Relaxed structures from a DFT study of these cases:
- a Ga dangling bond (backed by three N) with added F near the interface of SiO2 on the polar faces of GaN
- a Ga dangling bond (backed by three N) near the interface of SiO2 on the polar faces of GaN

They can include metastable forms and reference structures, such as a clean host or a free molecule. Learned potentials proposed many of the starting structures, and made any amorphous part.

A periodic cell (FGa79H6N75O73Si33, charge +2, net moment 1 μB), relaxed in r2SCAN:
267
Lattice="11.4786 0 0 -0.4415 11.4701 0 0.483 -0.349 25.1699" pbc="T T T"
N 2.271 8.846 0.409
N 8.446 7.216 0.517
N 4.508 11.091 0.523
N 9.383 4.215 0.688
N 6.241 4.899 0.748
N 3.218 5.746 0.708
N 0.101 6.498 0.682
N 5.408 8.034 0.664
N 1.857 0.468 0.82
N 1.011 3.484 0.834
N 10.696 9.568 0.806
N 10.314 1.195 0.887
N 7.201 1.956 0.933
N 7.731 10.36 0.869
N 4.105 2.727 0.964
Ga 6.702 0.106 1.156
Ga 8.008 5.451 1.25
Ga 1.86 7.065 1.231
Ga 10.243 7.743 1.237
Ga 4.03 9.33 1.175
Ga 3.68 0.885 1.296
Ga 11.132 4.764 1.33
Ga 7.19 8.563 1.323
Ga 1.016 10.094 1.286
Ga 9.012 2.463 1.379
Ga 2.761 4.012 1.421
Ga 4.987 6.23 1.351
Ga 0.561 1.72 1.473
Ga 5.86 3.215 1.51
Ga 9.465 10.9 1.476
N 6.287 -0.004 3.117
N 1.877 7.017 3.227
N 10.246 7.783 3.242
N 4.005 9.227 3.182
N 3.572 0.92 3.298
N 11.182 4.754 3.297
N 8.057 5.513 3.257
N 4.984 6.282 3.304
N 7.189 8.575 3.296
N 1.03 10.068 3.262
N 0.566 1.708 3.402
N 9.068 2.539 3.363
N 2.783 3.982 3.363
N 9.502 10.855 3.404
N 5.871 3.217 3.463
Ga 7.343 2.164 3.89
Ga 9.437 4.332 3.947
Ga 3.213 5.778 3.938
Ga 0.122 6.535 3.897
Ga 8.509 7.269 3.94
Ga 5.401 8.076 3.921
Ga 2.293 8.76 3.921
Ga 10.788 9.526 3.946
Ga 4.225 10.973 3.941
Ga 1.841 0.386 3.954
Ga 10.307 1.182 4.011
Ga 4.066 2.663 3.988
Ga 1.009 3.49 3.982
Ga 6.308 5.058 3.972
N 7.138 0.336 4.149
Ga 7.852 10.22 4.079
N 1.88 0.373 5.913
N 4.075 2.681 5.944
N 0.988 3.458 5.921
N 9.397 4.274 5.905
N 6.306 5.043 5.926
N 3.229 5.758 5.893
N 0.131 6.529 5.874
N 8.522 7.242 5.905
N 5.428 8.064 5.898
N 2.33 8.804 5.887
N 10.768 9.548 5.903
N 4.443 11.039 5.878
N 10.28 1.149 5.962
F 7.252 2.215 6.016
N 7.74 10.194 6.005
Ga 6.264 11.356 6.367
Ga 1.9 7.029 6.524
Ga 3.626 0.883 6.577
Ga 0.622 1.667 6.586
Ga 9.204 2.547 6.634
Ga 2.719 4.005 6.569
Ga 11.185 4.768 6.552
Ga 8.066 5.507 6.626
Ga 4.962 6.314 6.591
Ga 10.279 7.789 6.556
Ga 7.203 8.459 6.627
Ga 4.07 9.265 6.596
Ga 1.023 10.068 6.598
Ga 9.469 10.796 6.61
Ga 5.668 3.425 6.653
N 6.764 0.144 8.358
N 1.933 7.039 8.446
N 3.638 0.898 8.508
N 0.612 1.665 8.531
N 8.936 2.454 8.478
N 5.835 3.235 8.515
N 2.716 4.004 8.502
N 11.144 4.71 8.486
N 4.989 6.266 8.546
N 10.265 7.793 8.504
N 4.128 9.305 8.548
N 9.458 10.807 8.529
N 8.034 5.5 8.574
N 7.194 8.533 8.566
N 1.022 10.085 8.569
Ga 0.164 6.521 9.033
Ga 10.29 1.157 9.063
Ga 7.158 1.921 9.092
Ga 4.027 2.715 9.099
Ga 7.671 10.342 9.14
Ga 4.559 11.13 9.101
Ga 0.975 3.454 9.226
Ga 9.381 4.236 9.181
Ga 3.212 5.767 9.206
Ga 8.524 7.279 9.24
Ga 5.455 8.02 9.245
Ga 2.338 8.789 9.176
Ga 1.91 0.386 9.267
Ga 6.27 4.998 9.291
Ga 10.76 9.527 9.255
N 10.238 1.187 10.918
N 0.23 6.52 10.889
N 7.127 1.946 11.036
N 3.987 2.758 10.964
N 9.36 4.207 11.097
N 3.229 5.761 11.12
N 2.381 8.799 11.115
N 7.736 10.369 11.085
N 4.549 11.155 11.077
N 0.901 3.424 11.236
N 8.516 7.266 11.197
N 5.483 8.049 11.244
N 1.936 0.405 11.305
N 6.221 4.951 11.274
N 10.792 9.482 11.277
Ga 4.136 9.35 11.508
Ga 11.113 4.844 11.648
Ga 6.807 0.156 11.699
Ga 8.916 2.412 11.677
Ga 5.727 3.109 11.742
Ga 10.355 7.586 11.722
Ga 9.533 10.905 11.699
Ga 3.764 1.044 11.765
Ga 0.433 1.563 11.765
Ga 2.721 3.997 11.825
Ga 8.02 5.453 11.809
Ga 1.901 6.998 11.818
Ga 7.274 8.621 11.893
Ga 4.913 6.266 11.994
Ga 1.099 10.032 11.953
O 10.624 6.06 13.073
O 10.969 0.348 13.197
O 4.908 2.04 13.206
H 2.746 3.927 13.344
H 1.679 6.926 13.323
O 8.912 1.978 13.43
O 6.197 11.276 13.427
O 8.185 5.311 13.588
O 7.436 8.938 13.675
O 1.469 9.771 13.688
O 4.817 6.379 13.804
Si 9.817 0.938 14.27
Si 9.607 5.587 14.276
Si 7.079 10.349 14.408
O 8.502 11.119 14.738
Si 4.98 2.43 14.823
O 6.076 3.644 14.872
O 3.171 8.08 14.908
O 10.16 4.245 14.951
Si 2.398 9.5 14.968
O 3.56 10.648 14.96
Si 3.941 6.675 15.139
O 3.525 2.911 15.329
O 2.831 5.482 15.319
O 9.641 6.833 15.302
O 10.576 1.689 15.475
O 5.462 1.198 15.735
O 0.995 3.495 15.678
O 6.109 10.232 15.709
Si 10.907 3.212 15.946
Si 2.506 4.02 15.937
O 7.388 5.845 16.045
Si 4.75 11.083 15.985
Si 6.79 4.319 16.173
O 1.553 9.579 16.327
O 4.797 6.793 16.546
Si 8.53 6.953 16.464
O 7.916 3.296 16.709
O 8.195 8.531 16.665
O 10.507 9.882 16.86
O 5.627 4.446 17.3
O 10.362 3.367 17.478
O 2.633 4.111 17.52
Si 0.497 9.606 17.523
Si 9.03 9.658 17.5
O 4.24 10.822 17.494
O 8.113 10.979 17.689
Si 5.278 5.937 17.864
O 9.127 6.484 17.891
Si 8.831 3.208 18.056
O 0.528 8.183 18.317
O 0.905 10.811 18.548
O 6.609 6.431 18.697
O 8.594 1.823 18.835
Si 2.749 4.876 18.921
O 4.066 5.827 18.921
Si 4.885 -0.164 19.027
Si 8.017 0.325 19
O 9.389 9.204 19.022
O 8.363 4.365 19.1
Si 8.141 5.972 19.076
O 6.426 0.291 19.154
O 1.46 5.812 19.202
O 3.991 1.164 19.303
Si 0.995 7.308 19.6
O 2.902 3.672 19.968
O 4.038 10.05 20.003
Si 1.194 -0.123 20.076
O 1.637 1.418 20.301
Si 3.118 2.115 20.294
O 2.268 8.05 20.268
Si 9.435 10.11 20.372
O 8.152 11.086 20.351
O 8.599 6.617 20.481
O 10.701 11.102 20.521
O 11.238 7.141 20.661
Si 2.877 9.392 20.932
O 1.698 10.489 21.067
Si 9.775 7.371 21.297
O 9.469 8.953 21.493
O 3.942 2.225 21.686
O 5.366 0.077 22.271
O 3.257 8.973 22.478
Si 4.829 1.494 22.791
O 9.682 6.763 22.838
O 5.766 8.927 23.321
O 4.917 4.475 23.497
O 11.072 4.562 23.515
O 1.11 7.645 23.464
O 6.034 2.241 23.602
O 8.363 4.432 23.635
O 2.318 5.04 23.563
O 1.111 1.205 23.705
O 9.729 2.22 23.655
O 6.978 6.543 23.65
Si 2.264 8.707 23.746
Ga 5.521 10.647 23.687
O 4.273 6.915 23.794
O 9.863 10.671 23.797
O 7.7 -0.265 23.943
O 3.701 0.999 23.935
Ga 6.601 4.018 23.937
Ga 0.744 5.903 23.872
Si 8.53 7.043 23.933
O 8.3 8.63 23.851
O 1.586 10.192 23.866
Si 9.788 3.775 24.026
Si 5.741 7.551 24.049
Ga 10.851 0.895 24.06
Si 3.77 5.387 24.072
Si 2.292 0.273 24.221
Si 8.423 10.161 24.251
H 1.51 3.087 24.978
H 11.132 9.328 24.957
H 7.663 1.628 25.072
H 4.696 2.414 25.117

A periodic cell (FGa79H6N75O73Si33, charge +3), relaxed in r2SCAN:
267
Lattice="11.4786 0 0 -0.4415 11.4701 0 0.483 -0.349 25.1699" pbc="T T T"
N 2.271 8.842 0.415
N 4.445 11.069 0.418
N 8.447 7.173 0.512
N 5.408 8.03 0.638
N 9.364 4.167 0.723
N 3.211 5.746 0.709
N 0.098 6.482 0.685
Ga 6.712 0.049 0.779
N 1.842 0.467 0.808
N 0.998 3.478 0.83
N 6.231 4.876 0.766
N 10.706 9.546 0.795
N 7.78 10.311 0.815
N 10.296 1.177 0.877
N 7.166 1.921 0.907
N 4.086 2.727 0.951
Ga 1.853 7.063 1.228
Ga 10.24 7.725 1.23
Ga 4.039 9.331 1.159
Ga 3.666 0.886 1.252
Ga 11.114 4.748 1.33
Ga 8 5.423 1.265
Ga 4.981 6.223 1.346
Ga 7.198 8.538 1.297
Ga 1.018 10.092 1.281
Ga 8.973 2.411 1.407
Ga 2.743 4.014 1.416
Ga 0.544 1.716 1.46
Ga 5.84 3.187 1.52
Ga 9.481 10.879 1.462
N 5.82 11.29 2.866
N 1.883 7.042 3.23
N 10.252 7.772 3.238
N 4.048 9.295 3.189
N 3.535 0.961 3.28
N 11.149 4.739 3.304
N 8.047 5.486 3.269
N 4.98 6.297 3.302
N 7.215 8.535 3.273
N 1.05 10.075 3.258
N 0.544 1.718 3.394
N 8.977 2.463 3.409
N 2.756 4.008 3.36
N 9.565 10.834 3.394
N 5.832 3.207 3.475
N 7.196 0.215 3.61
Ga 1.818 0.399 3.95
Ga 3.209 5.795 3.939
Ga 0.12 6.526 3.895
Ga 8.523 7.24 3.935
Ga 5.422 8.092 3.912
Ga 2.314 8.786 3.921
Ga 10.822 9.505 3.947
Ga 4.205 11.071 3.924
Ga 10.304 1.166 4.017
Ga 7.238 2.105 3.974
Ga 4.02 2.695 3.994
Ga 0.991 3.495 3.984
Ga 9.404 4.285 3.952
Ga 6.294 5.055 3.973
Ga 7.912 10.17 3.993
N 1.891 0.386 5.912
N 4.055 2.705 5.95
N 0.981 3.47 5.923
N 9.373 4.27 5.91
N 6.301 5.04 5.927
N 3.228 5.779 5.894
N 0.13 6.539 5.872
N 8.515 7.27 5.903
N 5.431 8.088 5.888
N 2.342 8.839 5.884
N 10.758 9.559 5.905
N 7.68 10.306 5.923
N 4.522 11.121 5.856
N 10.29 1.159 5.967
F 7.195 2.02 6.026
Ga 1.902 7.052 6.525
Ga 3.628 0.911 6.591
Ga 0.63 1.68 6.596
Ga 9.207 2.546 6.648
Ga 2.704 4.03 6.58
Ga 11.175 4.776 6.554
Ga 8.056 5.525 6.632
Ga 4.96 6.334 6.594
Ga 10.279 7.798 6.563
Ga 7.201 8.503 6.601
Ga 4.081 9.302 6.582
Ga 1.017 10.087 6.607
Ga 9.457 10.816 6.599
Ga 6.252 11.344 6.613
Ga 5.639 3.443 6.674
N 1.93 7.056 8.443
N 6.758 0.141 8.49
N 3.639 0.909 8.518
N 0.608 1.676 8.537
N 8.923 2.458 8.486
N 5.831 3.243 8.527
N 2.711 4.019 8.509
N 11.137 4.72 8.485
N 4.989 6.287 8.546
N 10.263 7.804 8.505
N 7.198 8.563 8.546
N 4.129 9.333 8.536
N 9.443 10.813 8.521
N 8.029 5.514 8.575
N 1.019 10.101 8.572
Ga 0.162 6.531 9.036
Ga 10.287 1.162 9.075
Ga 7.157 1.952 9.145
Ga 4.018 2.729 9.121
Ga 0.968 3.467 9.237
Ga 9.376 4.249 9.187
Ga 3.209 5.785 9.212
Ga 8.52 7.294 9.24
Ga 5.455 8.044 9.245
Ga 2.338 8.803 9.178
Ga 7.691 10.336 9.209
Ga 4.525 11.137 9.174
Ga 1.904 0.4 9.284
Ga 6.265 5.016 9.302
Ga 10.759 9.537 9.261
N 10.235 1.191 10.927
N 0.228 6.528 10.889
N 3.985 2.768 10.982
N 7.124 1.96 11.073
N 9.358 4.214 11.1
N 3.227 5.773 11.122
N 2.383 8.809 11.113
N 7.743 10.375 11.132
N 4.539 11.161 11.128
N 0.897 3.435 11.241
N 8.511 7.279 11.195
N 5.485 8.064 11.243
N 1.935 0.419 11.312
N 6.219 4.962 11.277
N 10.793 9.492 11.28
Ga 4.131 9.352 11.55
Ga 6.807 0.169 11.739
Ga 8.92 2.424 11.7
Ga 11.111 4.855 11.655
Ga 10.353 7.593 11.728
Ga 9.542 10.914 11.731
Ga 3.758 1.061 11.808
Ga 0.431 1.574 11.778
Ga 5.721 3.125 11.771
Ga 2.716 4.012 11.835
Ga 8.019 5.464 11.814
Ga 1.897 7.009 11.822
Ga 7.272 8.622 11.924
Ga 4.912 6.276 11.997
Ga 1.102 10.043 11.959
O 10.62 6.071 13.072
O 10.98 0.36 13.207
O 4.904 2.042 13.222
H 1.673 6.944 13.326
O 8.916 1.975 13.446
H 2.74 3.944 13.353
O 6.201 11.278 13.461
O 8.186 5.319 13.589
O 7.425 8.931 13.705
O 1.497 9.794 13.687
O 4.827 6.386 13.803
Si 9.826 0.942 14.289
Si 9.608 5.592 14.282
Si 7.087 10.348 14.438
O 8.521 11.112 14.742
Si 4.982 2.438 14.842
O 6.082 3.648 14.874
O 10.162 4.244 14.945
O 3.186 8.091 14.894
Si 2.416 9.512 14.974
O 3.579 10.658 14.973
Si 3.951 6.685 15.14
O 3.524 2.922 15.332
O 2.839 5.494 15.317
O 9.651 6.837 15.305
O 10.587 1.695 15.486
O 0.998 3.513 15.682
O 6.124 10.246 15.744
O 5.466 1.21 15.755
Si 2.509 4.035 15.941
Si 10.912 3.223 15.953
O 7.406 5.844 16.049
Si 4.76 11.095 16.008
Si 6.799 4.32 16.179
O 1.569 9.582 16.33
O 4.809 6.804 16.543
Si 8.543 6.956 16.471
O 7.917 3.289 16.716
O 8.213 8.535 16.671
O 10.528 9.884 16.875
O 5.633 4.455 17.3
O 10.364 3.379 17.482
O 2.645 4.125 17.522
Si 0.521 9.618 17.534
Si 9.05 9.656 17.511
O 4.242 10.835 17.513
O 8.138 10.979 17.703
Si 5.29 5.949 17.862
O 9.142 6.484 17.897
Si 8.835 3.207 18.062
O 0.566 8.204 18.343
O 0.93 10.829 18.552
O 6.621 6.442 18.693
O 8.607 1.824 18.849
Si 2.767 4.888 18.922
O 4.081 5.842 18.922
Si 4.902 -0.16 19.046
Si 8.038 0.323 19.013
O 9.407 9.195 19.032
O 8.363 4.366 19.104
Si 8.148 5.974 19.076
O 6.446 0.283 19.168
O 1.48 5.823 19.209
O 4.013 1.167 19.34
Si 1.017 7.313 19.617
O 2.918 3.684 19.969
O 4.056 10.045 20.018
Si 1.21 -0.11 20.08
O 1.648 1.432 20.313
Si 3.127 2.131 20.305
O 2.278 8.047 20.326
Si 9.457 10.101 20.38
O 8.171 11.079 20.367
O 8.602 6.615 20.485
O 10.721 11.096 20.529
O 11.252 7.129 20.665
Si 2.888 9.405 20.945
O 1.717 10.507 21.078
Si 9.789 7.358 21.293
O 9.491 8.941 21.501
O 3.939 2.262 21.708
O 5.39 0.12 22.202
O 3.282 9.031 22.515
Si 4.832 1.509 22.787
O 9.708 6.713 22.826
O 5.815 8.85 23.221
O 4.907 4.46 23.514
O 1.132 7.625 23.457
Ga 5.43 10.543 23.536
O 6.04 2.239 23.616
O 11.084 4.514 23.569
O 2.308 5.016 23.566
O 1.093 1.201 23.702
O 9.679 2.2 23.669
O 8.376 4.457 23.677
O 6.966 6.48 23.651
O 9.84 10.671 23.715
O 4.26 6.904 23.783
O 8.314 8.546 23.813
Si 2.259 8.707 23.754
O 3.699 0.959 23.907
Ga 6.598 4.03 23.946
Ga 0.74 5.887 23.869
Si 8.538 6.948 23.916
O 1.546 10.177 23.875
Ga 10.83 0.886 24.044
Si 5.742 7.511 24.02
O 7.199 11.078 23.97
Si 9.783 3.747 24.059
Si 3.756 5.376 24.071
Si 2.274 0.262 24.204
Si 8.456 10.071 24.198
H 11.157 9.298 24.945
H 1.494 3.091 24.974
H 7.645 1.723 25.056
H 4.69 2.438 25.107

A periodic cell (FGa79H6N75O73Si33, charge +4, net moment 1 μB), relaxed in r2SCAN:
267
Lattice="11.4786 0 0 -0.4415 11.4701 0 0.483 -0.349 25.1699" pbc="T T T"
N 2.284 8.859 0.424
N 8.447 7.158 0.504
N 4.494 11.08 0.45
Ga 6.743 0.134 0.559
N 5.401 8.034 0.618
N 9.368 4.173 0.723
N 6.226 4.899 0.747
N 3.202 5.749 0.699
N 0.1 6.489 0.673
N 7.753 10.317 0.742
N 1.856 0.469 0.81
N 0.988 3.475 0.825
N 10.693 9.548 0.796
N 10.294 1.166 0.864
N 7.171 1.969 0.868
N 4.07 2.728 0.942
Ga 3.682 0.88 1.248
Ga 1.853 7.072 1.221
Ga 10.236 7.72 1.22
Ga 4.055 9.35 1.161
Ga 11.119 4.756 1.322
Ga 7.997 5.418 1.264
Ga 4.968 6.233 1.336
Ga 7.194 8.528 1.25
Ga 1.01 10.098 1.275
Ga 0.543 1.71 1.45
Ga 8.986 2.415 1.384
Ga 2.729 4.018 1.409
Ga 9.447 10.874 1.435
Ga 5.814 3.221 1.487
N 6.598 11.15 2.976
N 1.879 7.049 3.223
N 10.244 7.767 3.232
N 7.206 8.453 3.245
N 4.079 9.339 3.2
N 3.578 0.939 3.284
N 11.144 4.736 3.297
N 8.039 5.453 3.266
N 4.95 6.314 3.291
N 1.035 10.077 3.256
N 0.53 1.699 3.388
N 8.963 2.433 3.393
N 5.784 3.287 3.442
N 2.735 4 3.354
N 9.486 10.82 3.382
N 6.413 0.473 3.594
Ga 1.823 0.398 3.946
Ga 7.22 2.261 3.931
Ga 3.189 5.79 3.94
Ga 0.121 6.524 3.894
Ga 8.536 7.186 3.936
Ga 5.401 8.083 3.924
Ga 2.32 8.788 3.913
Ga 10.81 9.502 3.941
Ga 10.289 1.143 4.024
Ga 4.004 2.701 3.996
Ga 0.976 3.484 3.984
Ga 9.411 4.27 3.951
Ga 6.267 5.101 3.976
Ga 7.933 10.011 4.033
Ga 4.175 11.044 4.038
N 1.887 0.381 5.908
F 7.174 1.952 5.92
N 4.045 2.696 5.948
N 0.968 3.46 5.919
N 9.357 4.254 5.903
N 6.288 5.035 5.925
N 3.216 5.771 5.892
N 0.117 6.532 5.868
N 8.504 7.263 5.899
N 5.418 8.078 5.895
N 2.332 8.834 5.88
N 10.74 9.558 5.895
N 7.649 10.304 5.903
N 4.5 11.098 5.935
N 10.28 1.145 5.963
Ga 1.888 7.046 6.528
Ga 3.605 0.916 6.627
Ga 0.62 1.671 6.602
Ga 9.199 2.532 6.65
Ga 2.687 4.026 6.587
Ga 11.164 4.768 6.558
Ga 8.045 5.513 6.639
Ga 4.943 6.324 6.609
Ga 10.27 7.792 6.567
Ga 7.184 8.484 6.622
Ga 4.061 9.271 6.624
Ga 1.005 10.082 6.611
Ga 9.44 10.809 6.607
Ga 5.616 3.446 6.684
Ga 6.238 11.321 6.662
N 1.919 7.05 8.443
N 6.749 0.13 8.518
N 3.625 0.905 8.542
N 0.594 1.667 8.537
N 8.906 2.447 8.481
N 5.821 3.233 8.528
N 2.699 4.011 8.512
N 11.124 4.711 8.483
N 10.252 7.799 8.504
N 9.427 10.803 8.52
N 8.018 5.507 8.575
N 4.977 6.278 8.554
N 7.185 8.556 8.555
N 4.116 9.32 8.562
N 1.006 10.094 8.573
Ga 0.15 6.523 9.041
Ga 10.274 1.153 9.083
Ga 4.005 2.726 9.14
Ga 7.146 1.946 9.162
Ga 0.955 3.458 9.247
Ga 9.365 4.24 9.192
Ga 3.195 5.778 9.224
Ga 2.321 8.793 9.198
Ga 7.684 10.324 9.235
Ga 4.507 11.127 9.203
Ga 1.888 0.393 9.303
Ga 6.256 5.008 9.313
Ga 8.511 7.285 9.251
Ga 5.444 8.033 9.271
Ga 10.748 9.529 9.272
N 10.222 1.184 10.931
N 0.218 6.522 10.89
N 3.976 2.765 10.996
N 7.113 1.954 11.084
N 9.347 4.207 11.101
N 3.216 5.768 11.131
N 2.369 8.803 11.126
N 7.734 10.368 11.149
N 4.527 11.154 11.149
N 0.885 3.428 11.244
N 8.501 7.273 11.2
N 1.924 0.415 11.32
N 6.21 4.955 11.282
N 5.475 8.059 11.258
N 10.783 9.486 11.286
Ga 4.117 9.344 11.576
Ga 8.911 2.418 11.711
Ga 11.1 4.849 11.66
Ga 10.344 7.585 11.739
Ga 9.533 10.909 11.748
Ga 6.798 0.163 11.759
Ga 3.748 1.059 11.83
Ga 0.418 1.567 11.791
Ga 5.712 3.121 11.79
Ga 2.703 4.007 11.848
Ga 8.01 5.457 11.823
Ga 1.883 7.002 11.835
Ga 7.263 8.614 11.945
Ga 4.902 6.268 12.009
Ga 1.091 10.04 11.974
O 10.61 6.068 13.07
O 10.979 0.362 13.21
O 4.899 2.041 13.234
H 1.654 6.938 13.337
H 2.719 3.935 13.366
O 8.911 1.968 13.453
O 6.199 11.272 13.478
O 8.182 5.313 13.594
O 7.42 8.924 13.722
O 1.501 9.807 13.697
O 4.83 6.377 13.809
Si 9.825 0.941 14.3
Si 9.604 5.588 14.288
Si 7.088 10.343 14.457
O 8.526 11.105 14.747
Si 4.983 2.444 14.856
O 6.086 3.652 14.875
O 10.165 4.24 14.941
O 3.194 8.097 14.877
Si 2.427 9.518 14.979
O 3.59 10.663 14.978
Si 3.953 6.689 15.144
O 3.527 2.932 15.343
O 2.837 5.503 15.322
O 9.655 6.838 15.304
O 10.59 1.696 15.492
O 1.001 3.517 15.686
O 5.472 1.218 15.767
O 6.129 10.252 15.766
Si 2.509 4.044 15.95
Si 10.916 3.225 15.957
Si 4.764 11.102 16.019
O 7.41 5.851 16.051
Si 6.802 4.327 16.181
O 1.589 9.585 16.341
O 4.811 6.817 16.544
Si 8.55 6.962 16.472
O 7.918 3.296 16.72
O 8.228 8.544 16.672
O 10.548 9.887 16.883
O 5.633 4.466 17.299
O 10.367 3.387 17.483
O 2.64 4.14 17.531
Si 0.541 9.631 17.543
Si 9.068 9.66 17.514
O 4.236 10.851 17.524
O 8.16 10.985 17.709
Si 5.295 5.961 17.862
O 9.15 6.491 17.898
Si 8.839 3.215 18.065
O 0.599 8.226 18.366
O 0.944 10.847 18.56
O 6.628 6.452 18.692
O 8.616 1.832 18.855
Si 2.777 4.903 18.929
O 4.089 5.857 18.925
Si 8.051 0.33 19.013
O 9.422 9.197 19.038
Si 4.913 -0.146 19.053
O 8.366 4.373 19.108
Si 8.152 5.98 19.073
O 6.459 0.286 19.167
O 1.496 5.839 19.233
O 4.028 1.179 19.37
Si 1.037 7.329 19.637
O 2.933 3.7 19.977
O 4.073 10.056 20.029
Si 1.218 -0.093 20.084
O 1.65 1.45 20.322
Si 3.129 2.148 20.315
O 2.29 8.056 20.377
Si 9.466 10.107 20.38
O 8.182 11.085 20.371
O 8.607 6.621 20.485
O 10.733 11.098 20.543
O 11.263 7.148 20.675
Si 2.9 9.43 20.953
O 1.731 10.531 21.09
Si 9.795 7.365 21.285
O 9.485 8.947 21.509
O 3.919 2.286 21.736
O 5.413 0.166 22.152
O 3.316 9.097 22.544
Si 4.841 1.531 22.784
O 9.73 6.699 22.814
O 5.853 8.811 23.169
Ga 5.416 10.492 23.4
O 4.9 4.469 23.501
O 1.167 7.628 23.451
O 6.05 2.26 23.621
O 11.103 4.503 23.572
O 2.301 5.007 23.558
O 6.953 6.451 23.641
O 1.104 1.209 23.711
O 9.669 2.202 23.682
O 8.399 4.499 23.688
O 9.856 10.664 23.689
Ga 0.743 5.895 23.849
O 4.244 6.912 23.774
O 8.326 8.494 23.806
Si 2.275 8.723 23.76
O 7.209 11.043 23.843
O 3.727 0.922 23.902
Ga 6.599 4.072 23.924
Si 8.544 6.883 23.896
O 1.528 10.177 23.889
Ga 10.837 0.885 24.019
Si 5.737 7.493 24.002
Si 9.796 3.753 24.059
Si 3.745 5.378 24.058
Si 8.469 10.032 24.115
Si 2.284 0.261 24.202
H 11.153 9.298 24.945
H 7.665 1.847 25.03
H 1.484 3.091 24.968
H 4.663 2.436 25.097
